Relaxed structures: P-3m1 ZrTe2(0001) on R-3m CdCl2(0001)

1 cell of ZrTe2(0001) on 1 of CdCl2(0001), with [2-1-10] along [1-210]; the film is strained by −3.7% and −3.7% in the plane and +3.0% along its normal. The learned potential PET-MAD placed the film on the substrate, for up to three pairs of terminations. DFT then relaxed up to 6 Å on each side of the interface, with the rest of the substrate held and the rest of the film rigid, and the same atoms of each slab alone.

The interface (4 Cd, 8 Cl, 4 Te and 2 Zr atoms), relaxed in r2SCAN+rVV10:
18
Lattice="3.8401 0 0 -1.9201 3.3256 0 0 0 48" pbc="T T F"
Cl 1.917 1.107 6.905
Cd 1.918 3.325 8.349
Cl -0.002 2.217 9.784
Cl 0 0 12.746
Cd 0 2.217 14.185
Cl 1.92 1.109 15.625
Cl 0 2.217 18.538
Cd 1.92 1.109 19.977
Cl 0 0 21.417
Cl 1.904 1.113 24.362
Cd 3.824 0.005 25.796
Cl -0.017 2.222 27.226
Te 3.798 0.001 30.463
Zr 1.887 1.105 32.306
Te -0.028 2.21 34.145
Te 1.888 3.32 37.379
Zr 1.888 1.093 39.221
Te -0.026 2.211 41.065

The strained slab of P-3m1 ZrTe2(0001) alone (4 Te and 2 Zr atoms), relaxed in r2SCAN+rVV10:
6
Lattice="3.8401 0 0 -1.9201 3.3256 0 0 0 24" pbc="T T F"
Te 3.777 0.001 6.68
Zr 1.857 1.108 8.526
Te -0.06 2.22 10.368
Te 3.788 0.005 13.634
Zr 1.867 1.103 15.476
Te -0.047 2.221 17.32
